Relaxed structures from a DFT study of an O vacancy near the interface of Si2N2O on Si(001)

They can include metastable forms and reference structures, such as a clean host or a free molecule. Learned potentials proposed many of the starting structures, and made any amorphous part.

A periodic cell (H8N50O24Si161, charge +2), relaxed in HSE06:
243
Lattice="11.5491 0 0 0 11.5491 0 -0.0578 0.2343 28.0609" pbc="T T T"
N 11.434 0.173 0.139
O 7.313 7.522 0.071
N 3.489 3.174 0.399
Si 6.644 11.496 0.714
Si 9.496 4.049 0.807
Si 5.093 3.635 0.917
Si 1.33 7.61 0.889
Si 5.849 7.625 0.867
Si 1.463 0.113 1.005
Si 9.835 0.104 0.99
Si 10.467 7.81 1.025
Si 2.096 3.91 1.197
Si 5.89 1.803 2.131
Si 1.909 9.619 2.101
Si 5.995 9.636 2.101
Si 9.621 2.088 2.229
Si 5.581 5.681 2.171
Si 9.6 5.933 2.188
Si 9.813 9.69 2.285
Si 1.92 5.891 2.386
Si 1.712 1.964 2.451
Si 3.934 9.724 3.394
Si 3.864 1.897 3.502
Si 7.612 5.827 3.491
Si 7.71 2.006 3.586
Si 11.483 5.754 3.643
Si 7.817 9.616 3.576
Si 3.839 5.907 3.694
Si 0.119 9.679 3.676
Si 11.402 2.014 3.775
Si 3.863 3.865 4.877
Si 7.702 3.937 4.913
Si 7.693 7.715 4.941
Si 3.893 7.873 4.928
Si 3.853 11.572 4.894
Si 7.734 11.587 4.904
Si -0.009 0.043 5.032
Si 0.001 7.724 4.976
Si 11.505 3.921 5.076
Si 1.954 0.065 6.307
Si 5.789 0.057 6.252
Si 1.961 3.889 6.283
Si 5.769 3.928 6.257
Si 9.612 7.729 6.328
Si 1.956 7.775 6.296
Si 5.785 7.801 6.323
Si 9.601 11.576 6.343
Si 9.567 3.927 6.354
Si 5.78 2.002 7.61
Si 1.97 5.819 7.626
Si 5.762 5.834 7.645
Si 1.945 1.992 7.659
Si 9.601 1.982 7.669
Si 9.607 5.825 7.712
Si 1.924 9.696 7.667
Si 5.782 9.729 7.671
Si 9.593 9.665 7.697
Si 0 2.001 8.996
Si 3.868 2.025 8.996
Si 7.676 2.004 9.011
Si 0.037 5.799 8.99
Si 3.85 5.817 9.023
Si 7.669 5.826 9.039
Si 0.001 9.691 9.024
Si 3.851 9.724 9.027
Si 7.675 9.721 9.06
Si 0.026 7.724 10.323
Si 3.846 7.76 10.332
Si 0 0.097 10.361
Si 3.854 0.135 10.368
Si 7.677 0.123 10.404
Si 0.015 3.898 10.399
Si 3.837 3.906 10.419
Si 7.68 3.897 10.415
Si 7.662 7.765 10.357
Si 9.63 7.735 11.63
Si 9.63 0.117 11.719
Si 1.928 0.177 11.717
Si 5.741 7.736 11.703
Si 1.937 7.768 11.693
Si 5.747 0.144 11.765
Si 1.912 3.905 11.813
Si 5.752 3.887 11.788
Si 9.632 3.899 11.761
Si 9.638 9.667 12.932
Si 1.92 9.757 12.945
Si 5.714 9.693 12.969
Si 5.766 5.827 13.1
Si 1.935 5.881 13.11
Si 9.588 5.869 13.052
Si 5.737 2.022 13.249
Si 9.674 1.99 13.172
Si 1.904 2.006 13.257
Si 7.681 9.562 14.188
Si 3.796 9.721 14.316
Si 0.007 9.855 14.261
Si 11.504 6.016 14.381
Si 7.749 1.958 14.517
Si 3.873 5.818 14.49
Si 7.688 5.785 14.458
Si 3.807 1.999 14.694
Si -0.019 2.057 14.684
Si -0.014 8.034 15.649
Si 7.672 11.388 15.578
Si 3.796 7.83 15.688
Si 7.6 7.766 15.703
Si 0.005 4.211 15.836
Si 7.832 3.902 15.899
Si 3.821 11.456 15.893
Si 11.446 11.514 15.934
Si 3.835 4.02 16.058
Si 9.548 8.257 16.872
Si 5.867 10.691 16.881
Si 1.877 7.913 17.04
Si 5.661 8.181 17.035
Si 5.912 3.659 17.225
Si 1.85 11.106 17.224
Si 9.368 11.147 17.154
Si 9.741 4.446 17.313
Si 1.826 4.674 17.27
O 9.261 1.002 18.047
N 1.717 6.349 17.968
N 1.934 9.473 17.987
N 9.094 9.617 18.03
N 6.079 2.182 18.283
H 10.037 3.396 18.313
O 1.543 3.511 18.424
Si 9.759 6.626 18.421
O 5.33 7.255 18.403
N 1.946 0.635 18.596
N 6.305 4.673 18.639
Si 6.155 0.483 18.724
N 8.266 7.192 19.093
Si 1.732 2.198 19.33
Si 5.507 5.976 19.396
Si 8.279 8.89 19.43
Si 8.807 1.433 19.522
Si 6.607 3.248 19.528
Si 1.126 6.642 19.579
N 11.034 7.136 19.575
N 4.845 11.218 19.591
Si 3.315 0.359 19.71
Si 1.691 9.517 19.689
N 7.465 0.46 19.942
H 7.91 6.706 19.907
O 6.794 9.407 19.932
N 3.35 2.059 19.957
N 8.202 2.99 20.005
N 4.117 5.14 19.999
O 0.122 9.74 20.059
N 2.11 7.955 20.325
O 10.045 1.113 20.524
Si 4.082 3.429 20.643
N 1.341 5.375 20.641
Si 10.866 8.465 20.663
Si 5.481 10.036 20.734
N 2.558 10.672 20.68
N 0.731 2.507 20.788
O 6.262 6.491 20.808
O 5.667 3.112 20.876
N 9.25 8.892 20.888
Si 2.968 5.497 21.191
Si 10.824 2.088 21.549
Si 1.255 3.947 21.541
N 4.704 8.62 21.457
Si 7.43 0.358 21.658
Si 8.397 3.264 21.699
O 10.008 3.502 21.771
N 2.955 3.888 21.818
Si 3.047 8.15 21.8
N 5.938 11.177 22.017
Si 5.893 7.468 22.063
H 7.66 4.432 22.163
O 11.485 8.19 22.155
Si 8.667 9.283 22.411
Si 2.403 10.788 22.357
N 8.018 1.775 22.548
N 3.044 6.58 22.49
N 8.585 10.967 22.536
N 7.123 8.55 22.679
O 1.081 11.517 22.879
N 2.492 9.229 23.005
O 3.553 11.649 23.046
N 0.678 4.299 23.146
N 10.739 1.488 23.196
H 6.572 9.236 23.193
Si 5.112 0.341 23.315
H 5.792 2.678 23.268
Si 9.175 0.783 23.434
N 5.397 6.401 23.421
N 5.05 2.045 23.518
Si 11.115 8.009 23.705
O 7.936 6.179 23.815
Si 3.819 5.995 23.93
N 10.53 6.462 23.92
N 9.72 9.067 23.882
Si 0.718 1.109 23.959
N 2.026 2.262 24.196
Si 1.853 3.948 24.321
Si 11.196 4.977 24.253
N 3.496 4.331 24.394
Si 3.767 2.591 24.485
Si 6.533 6.04 24.589
Si 2.099 9.257 24.67
Si 9.175 6.019 24.789
N 0.865 8.008 24.835
N 5.601 11.383 24.87
N 9.755 4.4 24.975
Si 8.905 10.013 25
H 1.479 10.512 24.981
N 8.861 11.668 25.08
H 5.337 10.465 25.208
O 6.605 4.566 25.252
O 0.316 0.545 25.43
N 3.255 6.741 25.37
N 0.95 5.048 25.581
O 6.42 7.205 25.727
Si 1.567 6.739 25.793
O 3.325 9.257 25.79
Si 5.534 1.024 26.115
N 4.08 1.983 26.077
O 8.058 9.274 26.115
N 6.993 2.018 26.19
O 8.912 6.791 26.189
Si 8.457 1.111 26.513
N 9.925 2.034 26.524
Si 9.688 3.711 26.515
Si 6.886 3.699 26.628
Si 7.666 7.748 26.597
Si 3.485 7.883 26.662
Si -0.038 1.374 26.785
N 1.232 2.584 26.914
Si 0.804 4.204 27.335
N 1.928 7.425 27.35
Si 2.906 2.146 27.354
N 8.318 4.085 27.453
O 5.672 4.184 27.522
O 5.583 11.691 27.481
N 10.731 4.404 27.666
O 4.644 7.989 27.743
H 9.992 8.205 27.672
N 8.27 0.308 28.041
O 2.616 0.651 27.959

A periodic cell (H8N50O24Si161, charge +1, net moment 1 μB), relaxed in HSE06:
243
Lattice="11.5491 0 0 0 11.5491 0 -0.0578 0.2343 28.0609" pbc="T T T"
O 7.3 7.546 0.048
N 11.443 0.182 0.141
N 3.489 3.182 0.398
Si 6.661 11.489 0.687
Si 9.487 4.051 0.795
Si 5.851 7.636 0.849
Si 5.094 3.639 0.914
Si 1.32 7.612 0.876
Si 1.465 0.122 1
Si 9.833 0.101 0.963
Si 10.456 7.813 1.01
Si 2.092 3.917 1.186
Si 5.891 1.799 2.117
Si 1.906 9.622 2.092
Si 5.997 9.643 2.091
Si 9.615 2.085 2.212
Si 5.58 5.692 2.16
Si 9.595 5.936 2.177
Si 9.813 9.694 2.273
Si 1.712 1.973 2.446
Si 1.915 5.897 2.378
Si 3.933 9.729 3.385
Si 3.865 1.899 3.493
Si 7.609 5.831 3.483
Si 7.708 2.006 3.575
Si 11.477 5.758 3.635
Si 7.818 9.621 3.567
Si 3.837 5.912 3.683
Si 0.116 9.683 3.667
Si 11.395 2.016 3.762
Si 7.732 0.041 4.897
Si 3.861 3.869 4.868
Si 7.698 3.939 4.904
Si 7.69 7.72 4.933
Si 3.891 7.877 4.92
Si 3.85 11.575 4.886
Si 11.536 0.047 5.024
Si -0.002 7.728 4.969
Si 11.5 3.923 5.066
Si 5.785 0.06 6.246
Si 1.95 0.07 6.301
Si 1.958 3.892 6.274
Si 5.767 3.932 6.251
Si 9.563 3.93 6.347
Si 9.609 7.733 6.322
Si 1.953 7.779 6.289
Si 5.782 7.805 6.316
Si 9.598 11.581 6.337
Si 5.776 2.006 7.606
Si 1.966 5.822 7.62
Si 5.758 5.838 7.64
Si 1.941 1.997 7.653
Si 9.597 1.987 7.664
Si 9.603 5.828 7.706
Si 1.919 9.7 7.661
Si 5.778 9.732 7.666
Si 9.589 9.669 7.692
Si -0.004 2.006 8.992
Si 3.864 2.03 8.992
Si 7.671 2.009 9.008
Si 0.033 5.803 8.985
Si 3.846 5.821 9.018
Si 7.665 5.83 9.035
Si -0.003 9.695 9.02
Si 3.847 9.728 9.023
Si 7.671 9.725 9.056
Si 0.021 7.728 10.32
Si 3.841 7.764 10.328
Si -0.005 0.102 10.358
Si 3.849 0.139 10.365
Si 7.672 0.127 10.402
Si 0.01 3.903 10.397
Si 3.833 3.91 10.417
Si 7.675 3.901 10.414
Si 7.658 7.769 10.354
Si 9.626 7.739 11.63
Si 9.625 0.121 11.718
Si 1.923 0.181 11.716
Si 5.736 7.74 11.7
Si 1.931 7.773 11.69
Si 5.742 0.148 11.764
Si 1.907 3.91 11.813
Si 5.748 3.892 11.789
Si 9.627 3.904 11.76
Si 9.632 9.671 12.933
Si 1.914 9.761 12.945
Si 5.709 9.697 12.967
Si 5.761 5.833 13.102
Si 1.93 5.887 13.11
Si 9.583 5.874 13.052
Si 5.733 2.025 13.25
Si 9.668 1.995 13.173
Si 1.899 2.01 13.257
Si 7.675 9.567 14.188
Si 3.79 9.725 14.315
Si 0.002 9.858 14.263
Si 11.498 6.022 14.384
Si 7.744 1.961 14.521
Si 3.867 5.825 14.491
Si 7.684 5.793 14.461
Si 3.801 2.003 14.696
Si -0.024 2.061 14.686
Si 7.665 11.389 15.582
Si 3.789 7.836 15.691
Si 7.595 7.775 15.708
Si -0.025 8.039 15.654
Si -0.001 4.216 15.838
Si 7.825 3.909 15.9
Si 3.813 11.457 15.894
Si 11.44 11.517 15.937
Si 3.829 4.026 16.059
Si 9.54 8.269 16.884
Si 5.859 10.701 16.887
Si 1.868 7.917 17.044
Si 5.655 8.188 17.041
Si 5.905 3.667 17.229
Si 1.843 11.11 17.231
Si 9.361 11.151 17.162
Si 9.734 4.456 17.312
Si 1.82 4.678 17.276
O 9.257 1.019 18.028
N 1.711 6.352 17.966
N 1.921 9.475 17.987
N 9.091 9.624 18.043
N 6.07 2.193 18.277
H 10.035 3.403 18.305
O 1.54 3.51 18.422
Si 9.758 6.634 18.427
O 5.323 7.258 18.398
N 1.946 0.642 18.593
N 6.302 4.683 18.635
Si 6.15 0.494 18.73
N 8.265 7.2 19.093
Si 1.728 2.201 19.341
Si 5.503 5.984 19.402
Si 8.807 1.448 19.51
Si 6.607 3.256 19.526
Si 8.29 8.895 19.467
Si 1.124 6.647 19.585
N 11.032 7.136 19.571
N 4.846 11.217 19.593
Si 3.315 0.359 19.713
Si 1.681 9.514 19.695
N 7.466 0.473 19.918
H 7.912 6.71 19.906
N 3.349 2.061 19.959
N 8.203 3.003 19.998
N 4.114 5.143 20
O 6.801 9.405 19.953
O 0.112 9.725 20.064
N 2.119 7.954 20.318
O 10.058 1.133 20.489
N 1.34 5.375 20.638
Si 4.081 3.429 20.651
Si 10.852 8.454 20.684
N 2.548 10.673 20.67
N 0.729 2.51 20.794
O 6.262 6.504 20.801
Si 5.493 10.044 20.757
O 5.667 3.119 20.868
N 9.241 8.874 20.921
Si 2.967 5.502 21.193
Si 1.25 3.95 21.545
N 4.71 8.621 21.454
Si 7.455 0.359 21.643
Si 10.815 2.083 21.555
Si 8.394 3.258 21.704
O 10.006 3.505 21.766
N 2.952 3.892 21.819
Si 3.055 8.155 21.8
N 5.957 11.191 22.004
Si 5.912 7.481 22.069
O -0.041 8.144 22.145
H 7.663 4.437 22.151
Si 2.411 10.796 22.351
N 8.637 10.989 22.449
N 8.015 1.779 22.547
N 3.042 6.586 22.489
Si 8.687 9.305 22.477
N 7.165 8.498 22.714
O 1.091 11.523 22.875
N 2.504 9.241 23.002
O 3.568 11.679 22.991
N 0.676 4.308 23.147
N 10.731 1.481 23.193
Si 5.128 0.351 23.295
Si 9.158 0.737 23.449
H 5.853 2.653 23.403
N 5.4 6.397 23.417
N 5.042 2.059 23.496
H 6.794 8.817 23.607
Si 11.101 8.024 23.701
O 7.926 6.131 23.841
Si 0.709 1.113 23.949
Si 3.82 6.001 23.929
N 10.524 6.467 23.931
N 9.757 9.095 23.889
N 2.026 2.267 24.189
Si 1.851 3.952 24.32
Si 11.189 4.983 24.252
N 3.493 4.336 24.393
Si 3.765 2.593 24.476
Si 6.517 5.985 24.592
Si 2.088 9.258 24.664
Si 9.175 6.029 24.809
N 0.875 7.996 24.816
N 5.596 11.413 24.849
N 9.758 4.402 24.985
H 1.457 10.508 24.97
H 5.647 10.453 25.149
N 8.845 11.635 25.058
O 6.57 4.498 25.229
Si 9.277 9.964 25.329
O 0.334 0.556 25.427
N 3.258 6.739 25.375
N 0.95 5.048 25.584
Si 1.565 6.742 25.782
O 6.376 7.11 25.76
O 3.304 9.261 25.794
O 7.92 9.246 25.966
Si 5.533 1.018 26.109
N 4.084 1.991 26.074
N 6.994 2.004 26.202
O 8.891 6.8 26.2
Si 8.468 1.074 26.454
N 9.925 2.03 26.533
Si 9.689 3.702 26.514
Si 6.884 3.677 26.625
Si 7.625 7.771 26.553
Si 3.477 7.888 26.658
Si -0.038 1.376 26.777
N 1.234 2.587 26.918
Si 2.91 2.153 27.346
Si 0.801 4.209 27.323
N 1.92 7.42 27.347
N 8.315 4.086 27.447
O 5.681 4.185 27.527
O 5.581 11.677 27.472
N 10.73 4.402 27.67
H 9.979 8.219 27.661
O 4.622 8.004 27.755
N 8.278 0.292 28.017
O 2.625 0.661 27.966

A periodic cell (H8N50O24Si161), relaxed in HSE06:
243
Lattice="11.5491 0 0 0 11.5491 0 -0.0578 0.2343 28.0609" pbc="T T T"
N 11.264 0.042 0.06
O 7.374 7.508 0.1
N 3.487 3.286 0.365
Si 9.505 3.903 0.722
Si 6.523 11.491 0.66
Si 1.314 0.263 0.812
Si 9.674 0.057 0.936
Si 5.909 7.615 0.859
Si 1.379 7.734 0.924
Si 5.076 3.665 0.952
Si 10.495 7.787 1.025
Si 2.066 3.987 1.137
Si 1.879 9.788 2.03
Si 5.8 1.782 2.124
Si 9.623 5.85 2.094
Si 5.951 9.637 2.084
Si 9.534 2.028 2.22
Si 5.584 5.694 2.191
Si 9.733 9.662 2.252
Si 1.622 2.026 2.358
Si 1.924 5.944 2.372
Si 3.885 9.749 3.366
Si 3.767 1.881 3.458
Si 7.64 5.794 3.452
Si 7.632 1.965 3.577
Si 11.473 5.76 3.603
Si 7.766 9.601 3.568
Si 0.076 9.741 3.607
Si 11.346 2.021 3.735
Si 3.826 5.915 3.694
Si 3.819 3.853 4.848
Si 7.673 3.912 4.89
Si 7.67 7.688 4.912
Si 11.524 7.757 4.91
Si 3.853 7.889 4.909
Si 3.815 11.579 4.881
Si 7.693 11.565 4.907
Si 11.503 0.062 5.012
Si 11.472 3.926 5.044
Si 5.734 3.912 6.231
Si 5.748 11.6 6.248
Si 1.917 0.059 6.295
Si 1.924 3.88 6.264
Si 9.539 3.92 6.335
Si 9.595 7.739 6.292
Si 1.913 7.779 6.267
Si 5.756 7.79 6.296
Si 9.571 11.581 6.334
Si 5.755 1.996 7.606
Si 1.932 5.816 7.603
Si 5.725 5.822 7.623
Si 1.918 1.986 7.65
Si 9.576 1.982 7.666
Si 9.581 5.828 7.683
Si 1.891 9.689 7.656
Si 5.755 9.714 7.658
Si 9.57 9.663 7.683
Si 3.843 2.014 8.993
Si 7.651 1.997 9.012
Si 11.526 1.992 8.995
Si 0.006 5.791 8.976
Si 3.817 5.807 9.007
Si 7.64 5.822 9.018
Si 3.824 9.708 9.017
Si 11.523 9.683 9.02
Si 7.651 9.713 9.05
Si 0.001 7.713 10.317
Si 3.822 7.746 10.325
Si -0.021 0.086 10.363
Si 3.834 0.119 10.366
Si 7.655 0.111 10.406
Si -0.009 3.893 10.396
Si 3.813 3.898 10.415
Si 7.657 3.896 10.41
Si 7.638 7.755 10.351
Si 9.61 7.723 11.629
Si 9.61 0.102 11.727
Si 1.91 0.159 11.723
Si 5.716 7.722 11.704
Si 1.915 7.753 11.689
Si 5.725 0.124 11.774
Si 1.891 3.895 11.814
Si 5.731 3.879 11.791
Si 9.609 3.89 11.761
Si 9.625 9.649 12.944
Si 1.905 9.736 12.952
Si 5.694 9.672 12.987
Si 5.746 5.816 13.113
Si 1.92 5.871 13.113
Si 9.573 5.859 13.056
Si 9.655 1.979 13.178
Si 1.886 1.993 13.261
Si 5.719 2.008 13.255
Si 7.669 9.541 14.203
Si 3.772 9.695 14.339
Si -0.001 9.824 14.278
Si 11.491 5.995 14.389
Si 7.733 1.943 14.53
Si 3.85 5.805 14.506
Si 7.676 5.785 14.467
Si 3.787 1.985 14.707
Si 11.514 2.039 14.692
Si 7.663 11.365 15.591
Si 3.778 7.805 15.725
Si 7.603 7.756 15.738
Si -0.024 8 15.671
Si -0.003 4.195 15.849
Si 7.819 3.9 15.901
Si 3.796 11.439 15.908
Si 11.44 11.491 15.942
Si 3.805 4.008 16.079
Si 9.556 8.232 16.925
Si 5.848 10.693 16.892
Si 1.853 7.869 17.085
Si 5.655 8.18 17.065
Si 5.895 3.681 17.225
Si 9.368 11.121 17.168
Si 9.733 4.439 17.318
Si 1.798 4.648 17.326
Si 1.83 11.103 17.264
O 9.287 1.011 17.996
N 1.687 6.307 18.03
N 1.908 9.446 17.984
N 9.114 9.6 18.064
N 6.083 2.205 18.253
H 10.061 3.362 18.273
O 5.336 7.27 18.434
O 1.502 3.5 18.48
Si 9.78 6.599 18.482
N 1.942 0.658 18.61
N 6.307 4.699 18.624
Si 6.159 0.508 18.717
N 8.28 7.176 19.12
Si 1.736 2.209 19.42
Si 5.512 5.985 19.433
Si 8.85 1.473 19.475
Si 6.642 3.267 19.498
Si 8.325 8.87 19.503
N 4.868 11.221 19.596
Si 3.325 0.345 19.71
Si 1.127 6.562 19.686
N 11.034 7.056 19.659
Si 1.674 9.453 19.69
N 7.496 0.5 19.867
N 8.247 3.033 19.948
H 7.926 6.696 19.941
O 6.84 9.411 19.943
N 3.377 2.053 19.965
N 4.12 5.137 20.002
O 0.103 9.655 20.048
N 2.128 7.909 20.341
O 10.124 1.186 20.431
N 2.548 10.622 20.609
Si 4.124 3.416 20.659
Si 10.865 8.409 20.743
Si 5.528 10.031 20.748
O 5.715 3.12 20.838
N 1.354 5.317 20.782
O 6.272 6.487 20.843
N 0.811 2.498 20.93
N 9.252 8.816 20.972
Si 3.009 5.475 21.244
N 4.753 8.61 21.437
Si 7.491 0.362 21.582
Si 10.844 2.083 21.577
Si 8.437 3.287 21.66
O 10.047 3.511 21.766
Si 1.345 3.906 21.784
Si 3.104 8.134 21.802
N 3.062 3.878 21.875
N 6.026 11.161 21.985
H 7.704 4.466 22.101
Si 5.931 7.478 22.118
O -0.01 8.195 22.208
Si 2.428 10.774 22.283
N 8.711 11.013 22.335
N 8.032 1.801 22.47
N 3.091 6.584 22.51
Si 8.713 9.338 22.519
O 3.609 11.726 22.745
N 7.198 8.503 22.767
O 1.072 11.425 22.813
N 2.607 9.251 22.987
Si 5.133 0.336 23.223
N 10.745 1.437 23.195
Si 9.123 0.754 23.396
N 5.15 2.046 23.386
H 6.016 2.563 23.386
N 0.798 4.28 23.426
N 5.398 6.435 23.494
H 6.8 8.845 23.641
Si 11.118 8.119 23.773
Si 0.79 1.071 23.871
O 7.969 6.076 23.876
N 2.162 2.13 23.964
Si 3.792 5.978 23.992
N 10.544 6.545 23.979
N 9.8 9.225 23.955
Si 3.842 2.608 24.292
N 3.478 4.319 24.435
Si 11.322 5.128 24.42
Si 6.559 6.083 24.646
Si 2.237 9.368 24.647
Si 1.868 3.693 24.671
Si 9.221 5.966 24.849
N 5.416 11.377 24.819
N 0.896 8.257 24.879
H 1.872 10.729 24.91
N 8.493 11.614 24.89
N 9.886 4.38 25.026
H 5.22 10.437 25.135
O 6.539 4.612 25.324
O 0.497 0.6 25.401
N 3.218 6.798 25.403
Si 9.374 10.19 25.364
O 6.531 7.323 25.714
O 3.477 9.299 25.76
N 0.704 5.53 25.861
Si 1.528 6.993 25.877
N 4.094 2.076 25.956
Si 5.406 1.008 26.059
N 6.837 2.012 26.131
O 8.319 9.28 26.25
N 9.78 1.753 26.317
N 1.609 3.229 26.33
O 8.932 6.7 26.267
Si 10.841 0.344 26.428
Si 8.228 1.035 26.352
Si 9.769 3.443 26.446
Si 6.873 3.671 26.624
Si 7.793 7.805 26.623
Si 3.561 7.939 26.658
Si 2.909 2.409 27.135
Si 0.8 4.421 27.251
N 8.38 3.892 27.374
N 2.002 7.661 27.402
O 5.43 11.697 27.451
O 5.786 4.224 27.638
O 2.357 0.982 27.747
N 10.792 3.996 27.697
O 4.729 7.976 27.731
H 10.072 8.173 27.663
N 8.113 0.302 27.976
